Relaxed surfaces of BaCu4Ge2 (R-3m)

Miller indices refer to the conventional cell with roughly a = 4.2 Å, c = 24.9 Å. A slab's termination, or an adsorbate's site, needn't be the most stable one. Unless it was free, the lattice is the bulk crystal's, which may come from another functional.

A (11-20) slab (5 Ba, 20 Cu and 10 Ge atoms), relaxed in r2SCAN:
35
Lattice="7.1601 0 0 2.3867 8.508 0 0 0 24.0678" pbc="T T F"
Ba 0 0 7.495
Ge 2.261 2.478 7.782
Ge 7.286 6.03 7.782
Cu 4.568 3.075 8.118
Cu 7.122 3.712 8.118
Cu 2.425 4.796 8.118
Cu 4.979 5.433 8.118
Ba 3.58 0 9.76
Ge 6.045 2.223 9.847
Ge 3.502 6.285 9.847
Cu 1.278 2.884 9.994
Cu 8.268 5.624 9.994
Cu 3.567 3.796 10.218
Cu 5.98 4.712 10.218
Ba 0 0 12.034
Ge 2.515 2.35 12.034
Cu 4.972 2.886 12.034
Cu 7.298 3.597 12.034
Cu 2.248 4.911 12.034
Cu 4.575 5.622 12.034
Ge 7.032 6.158 12.034
Cu 3.567 3.796 13.85
Cu 5.98 4.712 13.85
Cu 1.278 2.884 14.074
Cu 8.268 5.624 14.074
Ge 6.045 2.223 14.221
Ge 3.502 6.285 14.221
Ba 3.58 0 14.308
Cu 4.568 3.075 15.949
Cu 7.122 3.712 15.95
Cu 2.425 4.796 15.95
Cu 4.979 5.433 15.949
Ge 2.261 2.478 16.286
Ge 7.286 6.03 16.286
Ba 0 0 16.572

A (0001) slab (4 Ba, 16 Cu and 8 Ge atoms), relaxed in r2SCAN:
28
Lattice="4.1339 0 0 0 7.1601 0 0 0 32.8159" pbc="T T F"
Ba 0 7.095 8.215
Ge 0 2.472 10.169
Ge 2.067 5.909 10.278
Cu 2.067 1.205 10.828
Cu 0 4.789 10.985
Cu 0 0.032 11.618
Cu 2.067 3.564 11.569
Cu 0 2.425 12.662
Cu 2.067 5.935 12.747
Cu 2.067 1.193 13.372
Cu 0 4.772 13.539
Ge 0 0.018 14.057
Ge 2.067 3.563 14.051
Ba 0 2.384 16.413
Ba 2.067 5.97 16.403
Ge 2.067 1.176 18.759
Ge 0 4.791 18.765
Cu 2.067 3.581 19.277
Cu 0 0 19.444
Cu 0 2.418 20.069
Cu 2.067 5.928 20.154
Cu 2.067 1.161 21.198
Cu 0 4.79 21.247
Cu 2.067 3.564 21.831
Cu 0 7.148 21.988
Ge 0 2.445 22.538
Ge 2.067 5.882 22.646
Ba 2.067 1.258 24.601

A (10-17) slab (5 Ba, 20 Cu and 10 Ge atoms), relaxed in r2SCAN:
35
Lattice="4.1339 0 0 -2.0669 11.9233 0 0 0 27.6124" pbc="T T F"
Ge 2.072 2.104 7.949
Cu 0.004 3.094 8.424
Ba 2.078 11.172 8.437
Cu 2.071 4.423 8.941
Cu 0.019 6.141 9.019
Cu 2.086 7.41 9.248
Ge 0.018 8.658 9.232
Ge -0.003 4.343 10.506
Cu 2.064 5.706 11.023
Ba 2.067 1.753 11.263
Cu -0.003 7.166 11.334
Cu -0.002 9.989 11.323
Cu 2.064 8.681 11.387
Ge 2.066 11.176 11.935
Ge 2.066 6.96 13.095
Cu 0 8.355 13.484
Cu 0 11.074 13.646
Ba 0 4.399 13.806
Cu 2.067 9.647 13.966
Cu 0 0.442 14.128
Ge 2.067 1.838 14.517
Ge 0.001 9.545 15.677
Cu 2.07 0.117 16.225
Cu 0.003 1.631 16.278
Ba 2.067 7.044 16.349
Cu 2.069 10.732 16.289
Cu 2.07 3.092 16.59
Ge 0.003 4.454 17.106
Ge -0.018 0.139 18.38
Cu 2.048 1.388 18.365
Cu -0.019 2.657 18.593
Cu 2.063 4.375 18.671
Cu -0.004 5.704 19.189
Ba -0.011 9.549 19.176
Ge 2.062 6.694 19.663

A (11-26) slab (6 Ba, 24 Cu and 12 Ge atoms), relaxed in r2SCAN with the first 16 atoms held:
42
Lattice="7.1601 0 0 2.3867 9.4591 0 0 0 26.757" pbc="T T F"
Ge 3.58 1.019 11.421
Ge 4.773 6.156 11.618
Cu 7.16 6.705 11.885
Cu 2.387 7.36 12.204
Ba 5.967 3.136 12.449
Cu 4.773 8.371 12.694
Cu 7.16 9.026 13.013
Ge 7.16 0.116 13.28
Ge 8.353 5.252 13.477
Cu 3.58 5.802 13.744
Cu 5.967 6.457 14.063
Ba 2.387 2.233 14.308
Cu 8.353 7.467 14.553
Cu 3.58 8.123 14.872
Ge 5.967 8.672 15.139
Ge 4.773 4.349 15.336
Ge 4.7 8.238 8.028
Ba 5.93 5.222 8.452
Cu 7.024 8.854 8.498
Cu 2.444 9.184 8.723
Cu 2.433 0.847 9.153
Cu 4.897 1.584 9.439
Ge 7.237 1.978 9.427
Ge 8.312 7.089 9.609
Cu 3.531 7.496 10.038
Ba 2.383 4.131 10.518
Cu 5.85 8.204 10.479
Cu 8.297 9.234 10.887
Cu 1.133 0.484 11.178
Cu 7.22 4.885 15.579
Cu 2.443 5.594 15.87
Ba 5.971 1.237 16.239
Cu 4.891 6.623 16.278
Cu 7.209 7.332 16.719
Ge 2.428 7.739 17.148
Ge 1.117 3.391 17.33
Cu 3.457 3.785 17.318
Cu 5.92 4.522 17.604
Cu 8.296 5.644 18.034
Ba 2.423 0.146 18.305
Cu 3.716 5.973 18.259
Ge 6.04 6.59 18.729

A (01-18) slab (10 Ba, 40 Cu and 20 Ge atoms), relaxed in r2SCAN:
70
Lattice="8.2678 0 0 0 12.7878 0 0 0 27.7094" pbc="T T F"
Ge 0.005 4.923 7.482
Ba 8.262 1.698 7.821
Ge 4.131 3.814 8.094
Cu 6.149 5.191 8.442
Cu 2.118 5.193 8.459
Cu 4.132 6.696 8.907
Cu 0.007 6.859 8.906
Cu 2.143 3.13 9.705
Cu 6.118 3.136 9.706
Cu 8.267 4.593 9.976
Ge 2.077 6.974 10.035
Ge 6.194 6.974 10.012
Ba 2.078 10.333 10.246
Ba 6.185 10.343 10.219
Cu 4.128 4.754 10.286
Ge 2.073 0.781 10.352
Ge 6.189 0.784 10.378
Cu 4.132 2.322 10.843
Cu 0 2.352 10.915
Cu 0.008 0.048 11.486
Cu 2.024 4.915 11.476
Cu 6.24 4.922 11.463
Cu 4.113 0.087 11.61
Cu 2.082 2.456 12.345
Cu 6.188 2.481 12.343
Ge 4.136 4.093 12.648
Ge 8.262 4.125 12.573
Ba 4.155 7.472 12.64
Ba 8.249 7.49 12.591
Ge 4.149 10.79 12.788
Ge 8.252 10.828 12.785
Cu 6.232 12.7 12.94
Cu 2.024 12.672 12.988
Cu 4.138 1.814 13.632
Cu 8.264 1.765 13.571
Cu 2.063 10.398 14.077
Cu 6.204 10.447 14.138
Cu 4.177 12.328 14.721
Cu 8.237 12.3 14.77
Ge 2.051 1.422 14.921
Ge 6.216 1.384 14.925
Ba 2.046 4.74 15.07
Ba 6.219 4.722 15.119
Ge 2.065 8.119 15.061
Ge 6.207 8.087 15.136
Cu 0.013 9.731 15.367
Cu 4.118 9.756 15.365
Cu 2.088 12.125 16.099
Cu 4.177 7.297 16.234
Cu 8.229 7.29 16.246
Cu 6.193 12.164 16.224
Cu 6.201 9.86 16.794
Cu 2.068 9.89 16.866
Ge 0.012 11.428 17.332
Cu 2.073 7.458 17.424
Ge 4.128 11.431 17.357
Ba 0.016 1.869 17.49
Ba 4.123 1.879 17.463
Ge 0.007 5.238 17.698
Ge 4.124 5.238 17.674
Cu 6.202 7.619 17.733
Cu 0.082 9.076 18.004
Cu 4.058 9.082 18.004
Cu 6.194 5.353 18.803
Cu 2.069 5.516 18.803
Cu 0.052 7.021 19.267
Cu 4.083 7.019 19.25
Ge 2.07 8.398 19.615
Ba 6.206 10.514 19.888
Ge 6.196 7.289 20.228

A (01-15) slab (4 Ba, 16 Cu and 8 Ge atoms), relaxed in r2SCAN:
28
Lattice="4.1339 0 0 2.0669 10.3917 0 0 0 26.2151" pbc="T T F"
Ge 2.067 1.62 8.028
Cu 2.067 4.697 8.123
Cu 4.134 3.145 8.22
Ba 4.134 8.756 8.57
Ge 4.134 5.365 9.067
Cu 4.134 1.182 9.554
Cu 2.067 3.083 9.871
Cu 2.067 0.877 10.937
Cu 4.134 3.539 11.004
Ge 2.067 9.614 11.035
Ba 2.067 6.32 11.539
Ge 2.067 3.044 12.324
Cu 4.134 1.333 12.417
Cu 4.134 9.343 12.399
Cu 2.067 1.162 13.817
Cu 2.067 9.172 13.798
Ge 4.134 7.461 13.891
Ba 4.134 4.186 14.676
Ge 4.134 0.892 15.18
Cu 2.067 6.967 15.211
Cu 4.134 9.629 15.279
Cu 4.134 7.422 16.344
Cu 2.067 9.323 16.662
Ge 2.067 5.14 17.148
Ba 2.067 1.749 17.645
Cu 2.067 7.361 17.995
Cu 4.134 5.809 18.092
Ge 4.134 8.885 18.187

A (10-14) slab (8 Ba, 32 Cu and 16 Ge atoms), relaxed in r2SCAN with the first 22 atoms held:
56
Lattice="8.2678 0 0 0 9.7556 0 0 0 28.2889" pbc="T T F"
Cu 2.067 7.755 12.198
Cu 6.201 7.755 12.198
Ge 0 4.388 12.718
Ge 4.134 4.388 12.718
Ba 2.067 1.752 12.829
Ba 6.201 1.752 12.829
Ge 0 8.871 12.94
Ge 4.134 8.871 12.94
Cu 2.067 5.504 13.46
Cu 6.201 5.504 13.46
Cu 0 6.724 14.144
Cu 4.134 6.724 14.144
Cu 2.067 8.287 14.636
Cu 6.201 8.287 14.636
Cu 0 9.507 15.32
Cu 4.134 9.507 15.32
Ge 2.067 6.14 15.841
Ge 6.201 6.14 15.841
Ba 0 3.503 15.951
Ba 4.134 3.503 15.951
Ge 2.067 0.867 16.062
Ge 6.201 0.867 16.062
Cu 0 3.488 8.276
Cu 2.129 4.777 8.679
Cu 6.139 4.777 8.679
Cu 4.134 5.967 9.334
Cu 0 5.755 9.372
Ge 2.033 2.582 9.479
Ge 6.234 2.582 9.479
Ba 0 9.594 9.469
Ba 4.134 9.597 9.483
Ge 2.027 7.068 9.74
Ge 6.24 7.068 9.74
Cu 4.134 3.64 10.189
Cu 0 3.42 10.612
Cu 2.072 4.909 11.119
Cu 6.196 4.909 11.119
Cu 0 6.588 11.629
Cu 4.134 6.558 11.644
Cu 0 7.141 16.614
Cu 4.134 7.262 16.704
Cu 2.007 8.437 17.112
Cu 6.26 8.437 17.112
Cu 4.134 0.245 17.611
Cu 0 0.343 17.828
Cu 2.136 1.688 18.427
Cu 6.132 1.688 18.427
Ge 0 7.903 18.934
Ge 0 2.453 19.113
Ge 4.134 2.74 19.229
Ge 4.134 7.952 19.178
Ba 2.062 5.386 19.285
Ba 6.206 5.386 19.285
Cu 2.015 9.17 19.377
Cu 6.253 9.17 19.377
Cu 4.134 0.545 19.962

A (1 2 -3 11) slab (9 Ba, 36 Cu and 18 Ge atoms), relaxed in r2SCAN with the first 25 atoms held:
63
Lattice="10.5953 0 0 4.0322 10.1668 0 0 0 26.6767" pbc="T T F"
Ge 7.377 5.478 11.407
Cu 8.548 0.812 11.478
Cu 9.528 7.147 11.692
Ge 10.699 2.48 11.763
Cu 6.792 3.189 12.104
Ba 4.144 5.92 12.169
Cu 12.09 8.652 12.235
Cu 9.355 4.694 12.647
Ge 8.184 9.361 12.576
Cu 6.302 0.862 12.861
Ge 11.505 6.362 12.932
Cu 7.599 7.071 13.273
Ba 4.95 9.803 13.338
Cu 8.865 2.367 13.404
Ge 4.958 3.076 13.744
Cu 10.161 8.577 13.816
Cu 7.109 4.744 14.03
Ge 8.28 0.078 14.101
Cu 4.373 0.787 14.442
Ba 1.724 3.518 14.507
Cu 9.671 6.25 14.573
Ge 5.764 6.959 14.913
Cu 6.935 2.292 14.985
Cu 7.915 8.627 15.198
Ge 9.086 3.96 15.27
Ge 9.256 3.942 8.072
Ba 6.015 4.187 8.44
Cu 11.134 5.578 8.545
Cu 8.774 1.704 8.98
Cu 2.885 6.934 8.951
Ge 9.984 7.886 8.998
Ge 2.568 4.616 9.249
Cu 11.08 3.098 9.323
Cu 11.972 9.464 9.54
Ba 6.74 8.319 9.648
Cu 9.091 5.716 9.746
Cu 10.687 0.744 10.075
Ge 6.611 1.501 10.12
Cu 11.702 7.096 10.476
Ge 14.043 8.696 10.481
Cu 8.735 3.42 10.641
Cu 9.966 9.457 10.926
Ba 3.438 1.977 10.969
Cu 11.374 4.761 11.098
Cu 5.089 4.677 15.579
Ba 13.025 7.462 15.707
Cu 10.529 10.149 15.751
Cu 7.728 6.019 16.036
Ge 2.421 0.742 16.196
Cu 4.761 2.342 16.201
Ge 9.853 7.937 16.556
Cu 5.776 8.695 16.602
Cu 7.373 3.723 16.931
Ba 9.724 1.12 17.029
Cu 8.524 10.141 17.137
Ge 3.3 4.823 17.428
Cu 5.383 6.341 17.353
Ge 6.48 1.553 17.679
Cu 2.983 2.505 17.725
Cu 7.69 7.734 17.697
Cu 5.329 3.86 18.132
Ba 10.449 5.251 18.237
Ge 7.207 5.497 18.604

A (2 1 -3 10) slab (9 Ba, 36 Cu and 18 Ge atoms), relaxed in r2SCAN with the first 27 atoms held:
63
Lattice="9.7556 0 0 -1.7517 10.796 0 0 0 26.6872" pbc="T T F"
Ge 7.137 10.655 11.444
Cu 2.5 1.988 11.544
Cu 1.28 4.165 11.487
Cu -0.283 6.286 11.614
Cu 8.253 8.462 11.557
Ge 1.864 10.591 11.656
Ba 6.252 1.806 12.148
Ge 8.888 3.817 12.64
Cu 2.5 5.946 12.739
Cu 1.28 8.122 12.682
Cu 0.249 1.623 12.753
Cu -0.283 10.243 12.81
Ge 3.616 3.753 12.852
Ba 6.252 5.763 13.344
Ge -0.867 7.774 13.835
Cu 3.032 1.283 13.878
Cu 0.249 5.581 13.948
Cu 2.5 9.903 13.935
Cu 1.469 3.404 14.005
Ge 3.616 7.71 14.047
Ba 6.252 9.72 14.539
Ge 0.884 0.935 15.031
Cu 4.251 3.064 15.13
Cu 3.032 5.241 15.073
Cu 0.249 9.538 15.144
Ge 5.368 0.871 15.243
Cu 1.469 7.361 15.201
Ge -0.091 9.307 8.128
Cu 0.585 0.64 8.213
Ba 4.216 0.6 8.32
Cu 9.196 2.852 8.278
Ge 6.974 2.646 8.963
Ge 1.787 2.619 9.112
Cu 8.171 0.631 9.277
Cu 0.584 4.814 9.307
Cu -0.45 7.128 9.254
Cu 7.651 9.192 9.351
Ba 4.348 4.687 9.469
Cu 8.065 4.501 10.228
Ge 7.155 6.758 10.163
Cu 1.339 0.171 10.429
Ge 1.871 6.622 10.382
Cu 0.829 8.838 10.368
Cu -0.273 2.388 10.592
Ba 4.446 8.655 10.876
Ba 8.058 2.871 15.812
Cu 3.022 9.138 16.095
Cu 3.162 0.559 16.258
Cu 1.92 2.688 16.32
Ge 0.878 4.904 16.305
Ge 5.35 4.768 16.525
Cu 4.439 7.025 16.46
Ba 8.156 6.839 17.218
Cu 4.853 2.334 17.336
Cu 6.085 0.099 17.411
Cu 3.199 4.398 17.433
Cu 2.164 6.712 17.38
Ge 0.962 8.907 17.575
Ge 5.53 8.881 17.724
Ba 0.284 0.13 18.367
Cu 3.308 8.674 18.41
Cu 3.916 0.091 18.475
Ge 2.84 2.219 18.559

A (2 1 -3 13) slab (10 Ba, 40 Cu and 20 Ge atoms), relaxed in r2SCAN with the first 28 atoms held:
70
Lattice="10.5953 0 0 2.4193 10.6663 0 0 0 26.1778" pbc="T T F"
Cu 5.527 8.359 11.242
Cu 2.792 0.168 11.285
Ge 5.749 5.906 11.267
Ba 8.982 6.774 11.418
Cu 2.159 2.715 11.551
Cu 1.842 5.19 11.593
Ge 12.216 7.643 11.568
Cu 4.721 1.332 12.357
Cu 4.404 3.807 12.399
Ge 7.362 9.545 12.382
Ba 10.595 10.414 12.532
Ge 0.814 0.616 12.682
Cu 3.771 6.354 12.665
Cu 3.455 8.829 12.707
Ge 6.555 2.519 13.496
Cu 6.334 4.972 13.471
Cu 6.017 7.447 13.513
Ba 9.789 3.387 13.646
Cu 2.649 1.802 13.821
Ge 2.427 4.256 13.796
Cu 5.384 9.994 13.779
Cu 5.211 0.42 14.627
Ge 8.168 6.158 14.61
Cu 7.947 8.611 14.585
Ba 11.402 7.027 14.76
Cu 4.578 2.967 14.893
Cu 4.261 5.442 14.935
Ge 4.04 7.895 14.91
Ba 6.289 6.648 7.946
Ge 3.21 5.652 8.049
Ge 9.856 7.273 8.271
Cu 2.962 8.075 8.268
Cu 2.758 10.545 8.306
Cu 10.465 2.399 8.509
Cu 10.215 4.944 8.478
Ge 4.901 9.462 8.928
Ba 8.063 10.241 8.921
Ge 8.861 0.545 9.098
Cu 1.936 3.832 9.105
Cu 2.102 1.285 9.22
Cu 11.404 8.808 9.304
Cu 11.93 6.392 9.375
Ge 4.119 2.249 10.081
Cu 3.987 4.652 10.135
Ba 7.27 3.198 10.202
Cu 3.656 7.063 10.319
Ge 10.583 3.857 10.544
Cu 2.946 9.572 10.51
Cu 10.61 1.383 10.651
Cu 7.355 1.752 15.526
Ge 9.801 9.945 15.634
Cu 6.843 4.23 15.667
Cu 6.133 6.739 15.859
Cu 5.802 9.149 16.043
Ba 2.519 10.603 15.976
Ge 3.25 0.886 16.097
Cu 8.454 7.409 16.803
Cu 8.98 4.993 16.873
Cu 5.268 1.85 16.958
Ge 9.104 2.589 17.08
Cu 7.853 9.969 17.073
Ba 1.726 3.56 17.257
Ge 4.887 4.34 17.25
Cu 7.499 0.735 17.669
Cu 10.169 8.858 17.7
Cu 7.031 3.256 17.872
Cu 6.826 5.726 17.91
Ge 10.528 6.528 17.906
Ge 6.579 8.149 18.129
Ba 3.5 7.153 18.232

A (1 2 -3 14) slab (10 Ba, 40 Cu and 20 Ge atoms), relaxed in r2SCAN:
70
Lattice="10.5953 0 0 0 10.9372 0 0 0 27.1172" pbc="T T F"
Ba 5.477 5.299 8.422
Cu 9.537 0.21 8.489
Ge 8.408 6.537 8.55
Ge 1.294 4.419 8.981
Cu 9.548 8.669 9.024
Ge 7.464 10.199 9.03
Cu 0.316 2.248 9.071
Cu 8.939 4.153 9.251
Ba 4.37 9.37 9.622
Cu 10.456 6.24 9.756
Cu 0.857 10.731 9.775
Ge 1.086 8.389 10.01
Cu 8.749 1.781 10.153
Ge 6.762 3.105 10.301
Cu 7.519 8.038 10.26
Ba 3.481 2.286 10.715
Cu 6.731 0.676 10.934
Cu 7.966 5.654 10.943
Cu 9.19 10.254 10.948
Cu 0.038 3.929 10.971
Ge 0.226 1.524 11.416
Ge 5.744 6.826 11.382
Cu 9.754 7.894 11.593
Ba 2.586 6.067 11.821
Cu 8.499 3.377 12.124
Cu 7.079 9.528 12.146
Cu 6.088 4.557 12.234
Ge 9.844 5.623 12.546
Ge 4.974 10.863 12.518
Cu 8.765 0.927 12.732
Cu 6.355 2.198 12.876
Ba 1.757 10.016 12.945
Cu 7.725 7.174 13.008
Cu 5.165 8.397 13.1
Ge 9.08 9.477 13.467
Ge 4.157 3.804 13.65
Cu 8.072 4.884 14.017
Cu 5.513 6.107 14.109
Cu 6.883 0.146 14.241
Ba 0.886 3.265 14.172
Cu 4.473 1.417 14.385
Ge 8.264 2.418 14.599
Ge 3.394 7.658 14.571
Cu 7.15 8.724 14.884
Cu 6.159 3.753 14.971
Cu 4.738 9.904 14.994
Ba 0.057 7.214 15.296
Cu 3.483 5.387 15.525
Ge 2.416 0.819 15.701
Ge 7.494 6.455 15.735
Cu 2.605 9.352 16.146
Cu 6.506 1.668 16.183
Cu 4.048 3.027 16.169
Cu 5.271 7.627 16.174
Ba 9.756 0.058 16.402
Ge 6.476 10.176 16.816
Cu 5.719 5.242 16.857
Cu 4.489 0.563 16.965
Ge 1.557 4.891 17.107
Cu 1.785 2.55 17.342
Cu 2.781 7.041 17.361
Ba 8.867 3.91 17.495
Cu 4.299 9.128 17.866
Cu 2.326 0.096 18.046
Ge 5.774 3.082 18.087
Cu 3.689 4.612 18.093
Ge 1.348 8.862 18.137
Cu 3.701 2.134 18.628
Ge 4.829 6.744 18.567
Ba 7.76 7.982 18.695

A (1 2 -3 14) slab (15 Ba, 60 Cu and 30 Ge atoms), relaxed in r2SCAN:
105
Lattice="10.5953 0 0 0 10.9372 0 0 0 32.55" pbc="T T F"
Cu 9.559 0.122 8.493
Ba 5.438 5.36 8.454
Ge 8.47 6.422 8.461
Cu 0.302 2.239 9.022
Ge 1.374 4.408 9.003
Cu 9.527 8.597 8.984
Ge 7.417 10.302 9.167
Cu 8.892 4.108 9.285
Ba 4.31 9.457 9.594
Cu 0.921 10.712 9.731
Cu 10.469 6.175 9.769
Cu 7.422 7.981 9.98
Ge 1.03 8.379 10.038
Cu 8.723 1.702 10.092
Ge 6.742 3.098 10.247
Ba 3.502 2.306 10.691
Cu 0.084 3.868 10.93
Cu 7.958 5.719 10.914
Cu 9.263 10.204 10.929
Cu 6.751 0.746 11.149
Ge 0.265 1.464 11.345
Ge 5.741 7.003 11.401
Cu 9.634 7.809 11.537
Ba 2.601 6.137 11.881
Cu 8.488 3.321 11.996
Cu 7.067 9.38 11.957
Cu 6.057 4.659 12.134
Ge 9.84 5.521 12.496
Ge 4.92 10.887 12.556
Cu 8.857 0.897 12.698
Cu 6.317 2.355 13.011
Cu 7.714 7.102 13.041
Ba 1.759 10.005 13.007
Cu 5.159 8.53 13.257
Ge 9.047 9.404 13.417
Ge 4.207 3.841 13.609
Cu 7.994 4.755 13.892
Cu 6.915 0.061 14.049
Ba 0.962 3.093 14.11
Cu 5.503 6.212 14.083
Cu 4.376 1.513 14.352
Ge 8.25 2.371 14.539
Ge 3.393 7.715 14.753
Cu 7.197 8.677 14.879
Cu 6.078 3.947 15.209
Ba 0.131 7.05 15.231
Cu 4.706 10.126 15.165
Cu 3.597 5.377 15.463
Ge 7.441 6.332 15.619
Ge 2.567 0.71 15.852
Cu 6.392 1.616 15.973
Ba 9.9 0 16.275
Cu 3.892 3.056 16.26
Cu 5.313 7.881 16.29
Cu 2.814 9.321 16.577
Ge 6.639 10.228 16.698
Ge 1.764 4.606 16.931
Cu 5.608 5.56 17.087
Ba 9.074 3.888 17.319
Cu 3.127 6.99 17.341
Cu 4.5 0.811 17.385
Cu 2.009 2.26 17.671
Ge 5.812 3.222 17.797
Ge 0.955 8.567 18.011
Cu 4.829 9.424 18.198
Ba 8.244 7.844 18.44
Cu 3.702 4.725 18.467
Cu 2.29 10.876 18.501
Cu 1.211 6.182 18.658
Ge 4.998 7.096 18.941
Ge 0.159 1.533 19.133
Cu 4.047 2.407 19.293
Ba 7.446 0.932 19.543
Cu 1.492 3.836 19.509
Cu 2.889 8.583 19.539
Cu 0.348 10.04 19.852
Ge 4.286 0.05 19.994
Ge 9.961 5.417 20.054
Cu 3.148 6.279 20.416
Cu 2.138 1.558 20.593
Cu 0.718 7.616 20.554
Ba 6.604 4.8 20.669
Cu 10.167 3.128 21.013
Ge 3.465 3.934 21.149
Ge 8.941 9.473 21.205
Cu 2.455 10.191 21.401
Cu 10.538 0.734 21.621
Cu 1.247 5.219 21.636
Cu 9.121 7.069 21.62
Ba 5.703 8.631 21.859
Ge 2.464 7.84 22.303
Ge 8.175 2.558 22.512
Cu 0.482 9.235 22.458
Cu 1.783 2.956 22.569
Cu 8.284 0.225 22.819
Cu 9.331 4.762 22.781
Ba 4.895 1.48 22.956
Cu 0.313 6.829 23.265
Ge 1.788 0.635 23.383
Ge 7.831 6.529 23.547
Cu 8.903 8.698 23.528
Cu 10.274 2.34 23.566
Ge 0.736 4.515 24.089
Ba 3.767 5.577 24.096
Cu 10.242 10.816 24.057

A (0001) slab (2 Ba, 8 Cu and 4 Ge atoms), relaxed in r2SCAN with the first 4 atoms held:
14
Lattice="4.1339 0 0 -2.0669 3.58 0 0 0 30.4628" pbc="T T F"
Ba 0 0 14.055
Ge 0 2.387 16.408
Cu 2.067 1.193 17.018
Cu 0 0 17.747
Ge 0 0 7.918
Cu 0 2.387 8.536
Cu 2.067 1.193 9.27
Cu 0 0 10.409
Cu 0 2.387 11.035
Ge 2.067 1.193 11.742
Cu 0 2.387 18.871
Cu 2.067 1.193 19.614
Ge 0 0 20.215
Ba 0 2.387 22.343
